Relaxed point defects in ZrN4TiZn2 (Pc)

Each is one defect in a periodic cell, named by the atoms that it adds and removes. Nearby atoms may have rearranged, and its site needn't be the most stable one. Unless it was free, the lattice is the bulk crystal's, which may come from another functional.

Ti in place of one N atom (N63Ti17Zn32Zr16, charge +1), loosely relaxed in r2SCAN:
128
Lattice="-10.4989 -6.528 0.0046 10.4989 -6.528 -0.0046 -0.0246 -6.528 11.3288" pbc="T T T"
Zr 0.02 -10.584 0.01
Zr 0.07 -4.08 0.003
Zn 5.43 -5.942 0.703
N -1.301 -8.908 0.917
N -6.973 -5.775 0.923
N 3.459 -5.751 0.866
Zn -4.919 -5.728 0.91
N -1.331 -5.72 0.945
N -1.2 -2.564 0.869
N -1.48 -12.194 1.048
Ti -4.898 -8.999 0.967
N -6.82 -8.915 1.019
N 3.673 -8.897 1.023
Ti 5.602 -8.888 1.005
Zn 7.943 -8 1.576
N -4.292 -7.442 1.821
N 0.948 -10.619 1.901
Zn 2.969 -10.607 1.912
Zn -2.307 -10.285 1.866
N -9.478 -7.334 1.89
Ti -7.51 -7.334 1.895
Zn -2.369 -7.299 1.903
N 1.072 -7.336 1.89
Ti 3.054 -7.315 1.912
Zn -2.383 -4.203 1.896
N 0.991 -4.087 1.909
Zn 3.002 -4.077 1.911
N -4.324 -3.999 1.914
N -4.242 -10.653 1.976
Ti 7.136 -6.003 2.52
Zr -0.103 -12.233 2.805
Zr 0.001 -5.699 2.829
Zr 0.029 -2.485 2.835
Zr 0.079 -8.978 2.857
Zn 5.444 -7.547 3.657
N -6.984 -7.269 3.738
Zn -4.928 -7.318 3.74
N -1.414 -13.811 3.791
N 3.636 -10.661 3.849
N -1.368 -10.572 3.786
Ti 5.569 -10.632 3.785
Ti -4.959 -10.543 3.812
N -1.348 -7.326 3.781
N 3.464 -7.272 3.81
N -1.349 -4.066 3.755
N -6.866 -10.643 3.857
N -4.235 -12.216 4.405
N 1.015 -12.226 4.714
Ti 2.973 -12.239 4.718
N -9.559 -8.964 4.736
Zn -2.371 -8.936 4.725
Zn 8.102 -8.915 4.665
Zn -2.388 -5.697 4.724
N 1.014 -5.69 4.732
Ti 2.966 -5.694 4.743
N -4.309 -5.649 4.651
N 6.164 -9.079 4.794
N -4.321 -9.003 4.772
N 0.957 -8.953 4.752
Zn 2.964 -8.98 4.785
Zn -7.544 -8.946 4.753
Zn -2.354 -12.188 4.946
Zr -0.024 -13.888 5.637
Zr 0.019 -10.573 5.671
Zr -0.039 -7.339 5.664
Zr -0.038 -4.047 5.686
N -1.35 -15.495 6.603
N -6.963 -12.291 6.578
Zn -4.933 -12.266 6.564
N 3.512 -12.307 6.564
Zn 5.572 -12.251 6.576
Ti -4.936 -8.961 6.63
N -1.346 -8.956 6.615
Ti 5.557 -8.962 6.63
N -1.379 -5.704 6.623
N -1.373 -12.226 6.653
N -6.869 -8.915 6.679
N 3.625 -8.905 6.703
N -4.306 -13.925 7.472
N 1.019 -13.871 7.538
Ti 2.978 -13.864 7.547
Zn 8.103 -10.606 7.55
N -4.311 -7.422 7.481
Zn -2.387 -13.905 7.576
N -9.562 -10.615 7.569
Zn -7.543 -10.609 7.586
N -4.335 -10.573 7.566
Zn -2.387 -10.574 7.566
N 0.944 -10.608 7.56
Zn 2.96 -10.62 7.564
N 6.164 -10.547 7.58
Zn -2.394 -7.319 7.573
N 1.022 -7.329 7.556
Ti 2.979 -7.321 7.564
Zr 0.002 -15.518 8.508
Zr -0.048 -12.223 8.472
Zr 0.002 -8.993 8.492
Zr -0.065 -5.679 8.494
N -1.357 -17.133 9.449
N -1.368 -13.869 9.445
Zn 5.559 -13.898 9.381
N -6.983 -13.785 9.415
Zn -4.926 -13.849 9.412
N 3.508 -13.813 9.393
N -1.345 -10.608 9.426
Ti 5.547 -10.597 9.426
N -6.861 -10.666 9.519
Ti -4.929 -10.624 9.458
N 3.619 -10.649 9.487
N -1.381 -7.338 9.477
N 6.156 -12.167 10.217
Zn -2.39 -15.489 10.335
N 1.021 -12.253 10.345
N -4.311 -12.164 10.326
Ti 2.964 -12.237 10.34
Zn -2.401 -9.008 10.291
N -4.333 -15.552 10.448
N 0.952 -15.508 10.401
Zn 2.976 -15.49 10.415
N -9.491 -12.232 10.397
Ti -7.523 -12.235 10.401
Zn -2.386 -12.242 10.384
N 0.97 -8.958 10.384
Zn 2.989 -8.953 10.401
Zn 8.066 -12.254 10.491
N -4.351 -9.043 10.46
Zr -0.02 -13.89 11.317
Zr -0.012 -7.387 11.288

Ti in place of one N atom (N63Ti17Zn32Zr16, charge +3), loosely relaxed in r2SCAN:
128
Lattice="-10.4989 -6.528 0.0046 10.4989 -6.528 -0.0046 -0.0246 -6.528 11.3288" pbc="T T T"
Zr 0.005 -10.559 0.009
Zr 0.014 -4.068 0.024
Zn 5.365 -5.905 0.685
Ti -4.909 -8.957 0.925
N -1.28 -8.868 0.904
Ti 5.61 -8.934 0.929
N -6.973 -5.775 0.907
Zn -4.931 -5.738 0.882
N -1.336 -5.721 0.939
N 3.433 -5.746 0.862
N -1.307 -2.521 0.949
N -6.83 -8.907 1.005
N 3.717 -8.901 1.017
N -1.565 -12.159 1.071
N -4.285 -7.422 1.807
N -4.212 -10.592 1.902
N 0.958 -10.622 1.895
Zn 2.978 -10.621 1.904
N -9.482 -7.325 1.891
Ti -7.516 -7.329 1.886
Zn -2.365 -7.26 1.914
N 1.077 -7.334 1.887
Ti 3.014 -7.317 1.873
Zn -2.381 -4.273 1.901
N 0.986 -4.089 1.903
Zn 2.984 -4.061 1.899
N -4.314 -3.991 1.896
Zn -2.316 -10.073 1.963
Zn 7.896 -8.204 2.164
Ti 7.262 -5.88 2.252
Zr -0.068 -12.218 2.807
Zr 0.005 -5.692 2.836
Zr 0.117 -8.977 2.875
Zr 0.078 -2.476 2.854
Ti -4.942 -10.558 3.738
N -6.981 -7.275 3.73
Zn -4.929 -7.33 3.725
N 3.564 -7.276 3.723
N -1.382 -13.89 3.776
N -6.838 -10.678 3.842
N 3.647 -10.671 3.835
Ti 5.571 -10.654 3.773
N -1.347 -10.557 3.771
Zn 5.541 -7.485 3.774
N -1.33 -7.336 3.782
N -1.333 -4.095 3.771
N -4.089 -12.242 4.085
N -4.3 -5.661 4.636
N 1.004 -12.231 4.706
Ti 2.971 -12.246 4.71
Zn -7.513 -8.958 4.749
N -4.315 -9.047 4.74
Zn 2.994 -8.973 4.747
Zn -2.364 -8.932 4.74
Zn -2.378 -5.722 4.743
N 1.041 -5.71 4.729
Ti 2.979 -5.721 4.714
N 6.184 -9.08 4.763
N -9.529 -8.978 4.755
N 0.988 -8.954 4.762
Zn 8.138 -9.031 4.797
Zn -2.33 -12.241 4.88
Zr -0.008 -13.902 5.65
Zr 0.016 -10.572 5.679
Zr -0.041 -7.357 5.681
Zr 0.004 -4.066 5.704
N -1.342 -15.513 6.617
N -6.961 -12.299 6.551
N 3.506 -12.307 6.554
Zn 5.564 -12.259 6.557
N -1.389 -12.235 6.623
Ti -4.935 -8.966 6.607
N -1.351 -8.96 6.615
Ti 5.559 -8.982 6.62
N -1.368 -5.718 6.627
N -6.859 -8.919 6.675
N 3.635 -8.906 6.682
Zn -5 -12.262 6.846
N -4.3 -13.957 7.478
N 1.017 -13.872 7.543
Ti 2.975 -13.864 7.538
Zn 2.949 -10.616 7.549
N -4.318 -7.428 7.463
Zn -2.381 -13.899 7.572
N -9.555 -10.623 7.589
Zn -7.55 -10.603 7.578
N -4.334 -10.558 7.589
Zn -2.384 -10.576 7.561
N 0.934 -10.602 7.565
N 6.161 -10.56 7.569
Zn 8.106 -10.639 7.563
Zn -2.402 -7.327 7.593
N 1.014 -7.338 7.571
Ti 2.962 -7.337 7.555
Zr 0 -15.519 8.507
Zr -0.057 -12.216 8.472
Zr -0.017 -9.002 8.51
Zr -0.062 -5.684 8.512
Zn 5.532 -13.868 9.35
Zn -4.946 -13.865 9.422
N -1.367 -13.861 9.436
N -7.002 -13.788 9.402
N 3.491 -13.799 9.39
N -1.367 -10.6 9.435
Ti 5.531 -10.594 9.414
N -1.368 -17.129 9.458
N -6.869 -10.666 9.517
Ti -4.944 -10.608 9.467
N 3.606 -10.635 9.477
N -1.403 -7.328 9.494
N 6.135 -12.166 10.233
Zn -2.393 -15.47 10.328
N -4.323 -12.158 10.302
N 0.998 -12.219 10.346
Ti 2.935 -12.218 10.324
N -4.336 -15.547 10.42
N 0.947 -15.502 10.404
Zn 2.963 -15.482 10.398
N -9.522 -12.236 10.424
Ti -7.552 -12.239 10.395
Zn -2.398 -12.241 10.36
Zn -2.389 -8.983 10.384
N 0.915 -8.938 10.421
Zn 2.941 -8.95 10.399
Zn 8.053 -12.219 10.458
N -4.343 -9.004 10.455
Zr -0.026 -13.874 11.31
Zr -0.083 -7.383 11.322

Ti in place of one N atom (N63Ti17Zn32Zr16, charge +5), loosely relaxed in r2SCAN:
128
Lattice="-10.4989 -6.528 0.0046 10.4989 -6.528 -0.0046 -0.0246 -6.528 11.3288" pbc="T T T"
Ti -4.9 -9.006 0.949
Ti 5.602 -9.022 0.922
N -1.297 -8.921 0.879
N -6.962 -5.799 0.889
Zn -4.918 -5.765 0.868
N 3.587 -5.818 0.939
N -1.356 -5.701 0.926
Zn 5.587 -5.707 0.887
N -1.367 -2.426 0.907
N -6.811 -8.97 1.002
N 3.73 -8.908 1.019
N -1.448 -12.252 1.079
Zn -2.363 -10.407 1.487
Zn 7.86 -7.486 1.461
N -4.318 -7.452 1.794
N -9.425 -7.379 1.842
Zn -2.376 -4.087 1.841
N 1.009 -10.57 1.859
Zn 3.028 -10.63 1.898
Ti -7.457 -7.373 1.871
Zn -2.396 -7.291 1.87
N 1.029 -7.34 1.873
Ti 2.971 -7.349 1.884
N 0.946 -4.062 1.889
Zn 2.958 -4.113 1.904
N -4.329 -4.033 1.87
N -4.223 -10.647 1.989
Zr 0.233 -12.227 2.764
Zr 0.007 -8.972 2.811
Zr -0.05 -5.681 2.79
Zr -0.017 -2.47 2.812
Ti -2.557 -12.207 3.304
N -1.445 -13.734 3.735
N -1.403 -10.691 3.666
N -1.383 -7.357 3.743
N -6.987 -7.279 3.729
Zn -4.936 -7.32 3.72
N 3.54 -7.276 3.718
N -1.369 -4.056 3.737
N 3.651 -10.668 3.837
Ti -4.977 -10.56 3.786
Ti 5.567 -10.639 3.754
Zn 5.506 -7.392 3.776
N -6.875 -10.673 3.86
N -4.119 -12.209 4.43
N -4.324 -5.641 4.633
Ti 3.014 -12.25 4.731
N 1.043 -12.228 4.722
N -4.353 -9.039 4.74
Zn -2.408 -8.966 4.675
N 0.915 -8.989 4.698
Zn 2.935 -8.987 4.728
N 6.169 -9.022 4.709
Zn 8.117 -9.004 4.681
N -9.6 -8.931 4.709
Zn -7.573 -8.945 4.745
Zn -2.403 -5.716 4.701
N 1 -5.707 4.686
Ti 2.93 -5.719 4.704
Zr -0.071 -7.371 5.617
Zr -0.058 -13.857 5.653
Zr -0.041 -10.603 5.671
Zr -0.015 -4.05 5.654
Zn -3.079 -12.681 5.966
N -1.367 -15.499 6.589
N -7.078 -12.306 6.568
N 3.524 -12.302 6.576
Zn 5.571 -12.243 6.562
N -1.378 -8.984 6.567
Ti 5.563 -8.973 6.57
Ti -4.95 -8.939 6.618
N 3.652 -8.919 6.649
N -1.379 -5.716 6.586
N -1.355 -12.229 6.686
N -6.871 -8.905 6.67
Zn -5.238 -12.176 7.058
N -4.233 -13.865 7.351
N 1.018 -13.867 7.518
Ti 2.984 -13.851 7.548
Zn 8.116 -10.652 7.508
N -9.56 -10.619 7.534
N 0.937 -10.606 7.525
N -4.327 -7.408 7.482
N 0.989 -7.36 7.515
Ti 2.919 -7.377 7.537
Zn -2.404 -7.344 7.518
Zn -7.576 -10.566 7.586
Zn 2.962 -10.622 7.564
N -4.333 -10.532 7.612
Zn -2.373 -10.54 7.602
N 6.172 -10.521 7.564
Zn -2.382 -14.174 7.832
Zr -0.046 -5.699 8.447
Zr 0.059 -15.534 8.488
Zr -0.014 -12.215 8.466
Zr -0.004 -8.995 8.491
N -1.334 -17.135 9.434
Zn -4.942 -13.876 9.436
N -6.976 -13.822 9.361
N 3.511 -13.793 9.404
Zn 5.552 -13.834 9.386
N -1.351 -10.598 9.435
Ti 5.566 -10.622 9.427
N -1.38 -7.329 9.434
N -1.347 -13.879 9.477
N -6.852 -10.673 9.507
N 3.645 -10.677 9.498
Ti -4.931 -10.592 9.485
Zn -2.379 -15.507 10.344
N -4.318 -12.171 10.279
N 6.181 -12.167 10.334
Zn 8.104 -12.229 10.302
Zn -2.377 -8.98 10.306
N -4.33 -15.56 10.41
N 0.986 -15.497 10.378
Zn 2.997 -15.483 10.396
Ti -7.513 -12.265 10.37
N -9.477 -12.239 10.364
Zn -2.392 -12.223 10.381
N 1.04 -12.22 10.377
Ti 2.995 -12.248 10.388
N 0.942 -8.954 10.378
Zn 2.965 -8.981 10.392
N -4.325 -8.995 10.459
Zr 0.062 -17.094 11.285
Zr -0.029 -13.875 11.287
Zr -0.005 -10.591 11.311
Zr -0.032 -7.369 11.278

Ti in place of one N atom (N63Ti17Zn32Zr16, charge +7), loosely relaxed in r2SCAN:
128
Lattice="-10.4989 -6.528 0.0046 10.4989 -6.528 -0.0046 -0.0246 -6.528 11.3288" pbc="T T T"
Zn 5.454 -5.425 0.769
Ti 5.602 -9.018 0.915
N -1.291 -8.922 0.867
N -6.96 -5.794 0.886
Zn -4.923 -5.751 0.864
N 3.563 -5.827 0.939
N -1.355 -5.72 0.912
N -1.359 -2.498 0.885
N -6.794 -8.97 1.007
Ti -4.89 -8.967 0.954
N 3.742 -8.919 1.013
N -1.533 -12.217 1.119
Zn -2.406 -10.377 1.368
Zn 8.374 -7.492 1.669
N -9.42 -7.387 1.831
N -4.319 -7.423 1.8
Zn -2.375 -4.148 1.842
N 0.989 -10.582 1.852
Zn 3.013 -10.639 1.896
Ti -7.446 -7.367 1.869
N 1.026 -7.357 1.868
Ti 2.957 -7.365 1.887
Zn -2.398 -7.292 1.87
N 0.959 -4.1 1.869
Zn 2.952 -4.104 1.908
N -4.326 -4.006 1.861
N -4.201 -10.644 2.012
Zr 0.243 -12.243 2.772
Zr -0.003 -8.974 2.817
Zr -0.061 -5.707 2.791
Zr 0.065 -2.522 2.814
Ti -2.567 -12.065 3.299
N -1.517 -13.729 3.636
N -1.394 -10.665 3.717
N -1.389 -7.358 3.743
N -6.989 -7.274 3.727
Zn -4.944 -7.305 3.727
N 3.504 -7.274 3.725
N -1.363 -4.065 3.719
N 3.639 -10.669 3.831
Ti 5.548 -10.633 3.751
Ti -5.017 -10.529 3.801
N -6.901 -10.66 3.861
Zn 5.387 -7.327 4.126
N -4.128 -12.167 4.433
N -4.331 -5.625 4.631
Ti 3.008 -12.253 4.731
N 1.028 -12.241 4.716
N -4.367 -9.023 4.744
N 0.907 -8.992 4.694
Zn 2.907 -9.008 4.733
N 6.165 -9.016 4.707
Zn 8.113 -9.048 4.676
N -9.598 -8.937 4.71
Zn -2.424 -8.931 4.706
Zn -2.414 -5.724 4.712
N 0.979 -5.713 4.684
Ti 2.896 -5.702 4.709
Zn -7.573 -8.928 4.756
Zr -0.07 -7.382 5.626
Zr -0.067 -13.866 5.667
Zr -0.034 -10.603 5.674
Zr -0.031 -4.057 5.652
Zn -3.092 -12.625 5.979
N -1.375 -15.506 6.575
N -7.084 -12.311 6.56
N 3.524 -12.308 6.571
Zn 5.567 -12.256 6.56
N -1.381 -8.984 6.58
Ti 5.567 -8.993 6.588
Ti -4.956 -8.936 6.626
N 3.661 -8.928 6.644
N -1.378 -5.724 6.589
N -1.352 -12.239 6.67
N -6.875 -8.905 6.672
Zn -5.258 -12.168 7.094
N -4.244 -13.864 7.339
N 1.004 -13.876 7.499
Ti 2.977 -13.853 7.54
Zn 8.119 -10.668 7.515
N -9.566 -10.624 7.524
N 0.945 -10.619 7.522
N -4.325 -7.409 7.49
N 0.992 -7.37 7.516
Ti 2.922 -7.386 7.533
Zn -2.405 -7.339 7.532
Zn -7.584 -10.563 7.58
Zn 2.969 -10.631 7.562
N -4.332 -10.532 7.614
Zn -2.377 -10.531 7.609
N 6.179 -10.54 7.568
Zn -2.386 -14.177 7.803
Zr -0.041 -5.702 8.437
Zr 0.052 -15.545 8.48
Zr -0.027 -12.217 8.456
Zr -0.006 -9.018 8.465
N -1.332 -17.147 9.437
Zn -4.938 -13.88 9.433
N -6.969 -13.829 9.357
N 3.504 -13.797 9.4
Zn 5.542 -13.839 9.381
N -1.354 -10.608 9.43
Ti 5.573 -10.631 9.416
N -1.351 -13.886 9.46
N -6.842 -10.669 9.495
N 3.659 -10.693 9.501
Ti -4.924 -10.588 9.487
N -1.355 -7.34 9.456
Zn -2.378 -15.503 10.306
Zn 8.117 -12.262 10.304
N -4.327 -12.174 10.277
N 6.195 -12.189 10.341
Zn -2.371 -8.974 10.31
N -4.328 -15.572 10.414
N 0.992 -15.499 10.371
Zn 3.001 -15.489 10.384
Ti -7.487 -12.261 10.359
Ti 2.972 -12.261 10.371
N -9.457 -12.243 10.355
Zn -2.402 -12.236 10.364
N 1.026 -12.24 10.363
N 0.977 -8.992 10.362
Zn 3.001 -8.991 10.389
N -4.324 -8.99 10.475
Zr 0.084 -7.401 11.206
Zr 0.075 -17.083 11.257
Zr -0.043 -13.883 11.282
Zr -0.012 -10.624 11.292

Ti in place of one N atom (N63Ti17Zn32Zr16, charge -1, atomic moments summing to 1.7 μB), loosely relaxed in r2SCAN:
128
Lattice="-10.4989 -6.528 0.0046 10.4989 -6.528 -0.0046 -0.0246 -6.528 11.3288" pbc="T T T"
Zr 0.036 -10.602 0.023
Zr 0.077 -4.063 0.007
Zn 5.477 -5.951 0.744
N -1.287 -8.895 0.914
N -6.976 -5.782 0.924
Zn -4.92 -5.734 0.917
N 3.475 -5.72 0.853
N -1.218 -2.558 0.868
N -1.386 -12.156 0.961
Ti -4.898 -9.007 0.978
N -6.83 -8.904 1.015
N 3.631 -8.911 1.014
Ti 5.567 -8.876 1.006
N -1.33 -5.713 0.951
Zn 7.868 -8.021 1.566
Zn -2.31 -10.292 1.805
N -4.28 -7.444 1.824
N -4.23 -10.651 1.924
N 0.951 -10.615 1.908
Zn 2.963 -10.609 1.908
N -9.495 -7.339 1.89
Ti -7.53 -7.335 1.896
Zn -2.362 -7.296 1.905
N 1.089 -7.32 1.895
Ti 3.107 -7.303 1.907
Zn -2.404 -4.204 1.897
N 0.983 -4.073 1.917
Zn 2.994 -4.064 1.903
N -4.342 -4.027 1.928
Ti 7.208 -5.99 2.605
Zr -0.161 -12.226 2.807
Zr 0.087 -8.973 2.84
Zr 0.004 -5.696 2.819
Zr -0.001 -2.47 2.839
Zn 5.452 -7.547 3.643
N -6.986 -7.278 3.738
Zn -4.928 -7.335 3.739
N -1.401 -13.807 3.833
N -6.873 -10.659 3.845
N 3.628 -10.664 3.846
Ti -4.961 -10.58 3.784
N -1.384 -10.566 3.783
Ti 5.567 -10.635 3.783
N -1.35 -7.324 3.783
N 3.463 -7.271 3.833
N -1.364 -4.062 3.76
N -4.245 -12.227 4.513
N 1.018 -12.221 4.72
Ti 2.967 -12.242 4.712
N -9.554 -8.968 4.733
Zn -7.542 -8.96 4.744
N 0.955 -8.952 4.749
Zn -2.377 -8.95 4.708
Zn 8.095 -8.911 4.668
N -4.313 -5.66 4.651
Zn -2.392 -5.698 4.719
N 1.002 -5.689 4.736
Ti 2.958 -5.7 4.748
N 6.163 -9.088 4.809
N -4.327 -9.026 4.763
Zn 2.962 -8.982 4.783
Zn -2.375 -12.209 5.014
Zr -0.022 -13.884 5.629
Zr 0.013 -10.571 5.668
Zr -0.047 -7.343 5.66
Zr -0.043 -4.041 5.678
Zn -4.93 -12.277 6.54
N -1.354 -15.491 6.603
N -6.969 -12.3 6.587
N 3.514 -12.308 6.561
Zn 5.572 -12.255 6.573
Ti -4.935 -8.975 6.618
N -1.354 -8.96 6.608
Ti 5.557 -8.965 6.637
N -1.386 -5.703 6.621
N -1.363 -12.222 6.677
N -6.868 -8.925 6.674
N 3.623 -8.91 6.704
N -4.304 -13.934 7.485
N 1.03 -13.868 7.542
Ti 2.984 -13.869 7.545
Zn 8.106 -10.598 7.545
N -4.315 -7.43 7.472
Zn -2.385 -13.903 7.594
N -9.563 -10.618 7.562
Zn -7.544 -10.617 7.585
N -4.333 -10.578 7.566
Zn -2.386 -10.57 7.574
N 0.948 -10.601 7.557
Zn 2.96 -10.625 7.565
N 6.166 -10.554 7.581
Zn -2.399 -7.326 7.565
N 1.018 -7.325 7.553
Ti 2.977 -7.326 7.566
Zr 0.007 -15.516 8.507
Zr -0.035 -12.219 8.471
Zr 0.003 -8.98 8.502
Zr -0.066 -5.681 8.493
N -1.353 -17.121 9.431
N -1.361 -13.863 9.448
Zn 5.563 -13.9 9.384
N -6.977 -13.787 9.412
Zn -4.923 -13.85 9.419
N 3.513 -13.808 9.386
N -1.342 -10.603 9.428
Ti 5.556 -10.597 9.433
N -6.86 -10.666 9.513
Ti -4.928 -10.627 9.456
N 3.627 -10.639 9.483
N -1.392 -7.342 9.46
N 6.162 -12.17 10.215
Zn -2.381 -15.48 10.337
N -4.302 -12.167 10.33
N 1.028 -12.244 10.347
Ti 2.976 -12.225 10.344
Zn -2.412 -9.008 10.296
N -4.324 -15.55 10.447
N 0.959 -15.495 10.384
Zn 2.977 -15.487 10.41
N -9.473 -12.235 10.377
Ti -7.52 -12.237 10.4
Zn -2.376 -12.235 10.398
N -4.358 -9.051 10.442
N 0.965 -8.944 10.379
Zn 2.982 -8.948 10.4
Zn 8.074 -12.24 10.462
Zr 0.004 -13.889 11.323
Zr -0.049 -7.354 11.312

Ti in place of one N atom (N63Ti17Zn32Zr16, charge -3), loosely relaxed in r2SCAN:
128
Lattice="-10.4989 -6.528 0.0046 10.4989 -6.528 -0.0046 -0.0246 -6.528 11.3288" pbc="T T T"
Zr 0.138 -4.023 0.017
Zr -0.026 -10.665 0.063
Zr -0.169 -0.803 0.054
Zn 5.537 -5.951 0.822
N -1.279 -2.723 0.811
N -1.294 -8.85 0.932
N -6.991 -5.799 0.919
Zn -4.946 -5.76 0.886
N 3.518 -5.732 0.869
N -1.497 -11.967 1.011
Ti -4.911 -9.003 0.964
N -6.831 -8.912 1.013
N 3.631 -8.917 1.004
Ti 5.575 -8.92 0.985
N -1.318 -5.731 0.962
Zn 7.877 -8.094 1.476
N -4.28 -7.45 1.818
N -4.248 -10.648 1.924
N 0.975 -10.573 1.926
Zn 2.965 -10.616 1.908
Zn -2.354 -10.182 1.858
N -9.512 -7.353 1.897
Ti -7.561 -7.343 1.905
Zn -2.358 -7.272 1.917
N 1.098 -7.307 1.903
Ti 3.114 -7.318 1.904
Zn -2.424 -4.239 1.886
N -4.373 -4.067 1.914
Zn 2.992 -4.074 1.908
N 0.989 -4.057 1.953
Ti -2.975 -12.578 2.531
Zr -0.11 -12.235 2.809
Zr 0.092 -8.972 2.846
Zr 0.008 -5.681 2.815
Zr -0.101 -2.431 2.815
Zn 5.511 -7.501 3.559
N -6.986 -7.294 3.738
Zn -4.939 -7.344 3.731
N -6.835 -10.672 3.844
N 3.639 -10.658 3.848
Ti -4.923 -10.617 3.766
N -1.393 -10.552 3.784
Ti 5.565 -10.636 3.78
N -1.362 -7.309 3.799
N 3.503 -7.272 3.822
N -1.397 -4.063 3.768
N -1.424 -13.758 3.934
N -4.194 -12.253 4.443
N -4.324 -5.668 4.649
Ti 2.975 -12.244 4.716
N -9.558 -8.975 4.724
Zn -7.556 -8.975 4.736
N -4.326 -9.046 4.746
Zn -2.373 -8.939 4.718
Zn 8.086 -8.914 4.699
Zn -2.397 -5.688 4.727
N 1.013 -5.688 4.74
Ti 2.963 -5.707 4.735
N 1.062 -12.195 4.76
N 6.148 -9.07 4.786
Zn 2.972 -8.974 4.777
N 0.966 -8.935 4.766
Zn -2.364 -12.194 5.04
Zr -0.027 -13.877 5.595
Zr 0.012 -10.561 5.668
Zr -0.06 -7.332 5.665
Zr -0.037 -4.028 5.676
Zn -4.92 -12.282 6.512
N -1.366 -15.5 6.607
N -6.956 -12.304 6.573
N 3.519 -12.309 6.576
Zn 5.567 -12.259 6.572
Ti -4.937 -8.982 6.604
Ti 5.56 -8.962 6.623
N -1.363 -8.949 6.61
N -1.397 -5.705 6.622
N -1.354 -12.199 6.697
N -6.864 -8.932 6.667
N 3.63 -8.907 6.706
N -4.291 -13.929 7.468
Ti 2.975 -13.874 7.547
N -4.329 -10.587 7.545
Zn 8.11 -10.599 7.539
N -4.321 -7.438 7.467
Zn -2.368 -13.903 7.596
N 1.033 -13.87 7.558
N -9.565 -10.619 7.566
Zn -7.555 -10.623 7.578
Zn -2.376 -10.561 7.581
N 0.95 -10.585 7.566
Zn 2.952 -10.623 7.567
N 6.163 -10.552 7.574
Zn -2.402 -7.323 7.572
N 1.016 -7.316 7.555
Ti 2.969 -7.324 7.569
Zr 0.009 -15.518 8.53
Zr -0.021 -12.219 8.479
Zr 0.009 -8.971 8.535
Zr -0.071 -5.68 8.522
N -1.381 -17.113 9.421
N -1.358 -13.859 9.449
Zn 5.558 -13.904 9.384
N -6.963 -13.786 9.402
Zn -4.918 -13.847 9.405
N 3.515 -13.819 9.387
Ti -4.942 -10.653 9.434
N -1.328 -10.609 9.418
Ti 5.553 -10.595 9.43
N -6.869 -10.68 9.506
N 3.632 -10.638 9.487
N -1.448 -7.339 9.47
N 6.126 -12.169 10.232
N 1.061 -12.253 10.347
N -4.277 -12.175 10.318
Zn -2.432 -9.049 10.271
N -4.321 -15.545 10.441
Zn -2.37 -15.46 10.354
N 0.953 -15.496 10.386
Zn 2.944 -15.505 10.405
N -9.486 -12.247 10.377
Ti -7.56 -12.244 10.399
Zn -2.343 -12.225 10.421
Ti 3 -12.236 10.357
Zn 8.046 -12.196 10.444
N -4.385 -9.078 10.412
N 0.971 -8.907 10.374
Zn 2.97 -8.94 10.398
Zr 0.029 -13.904 11.324
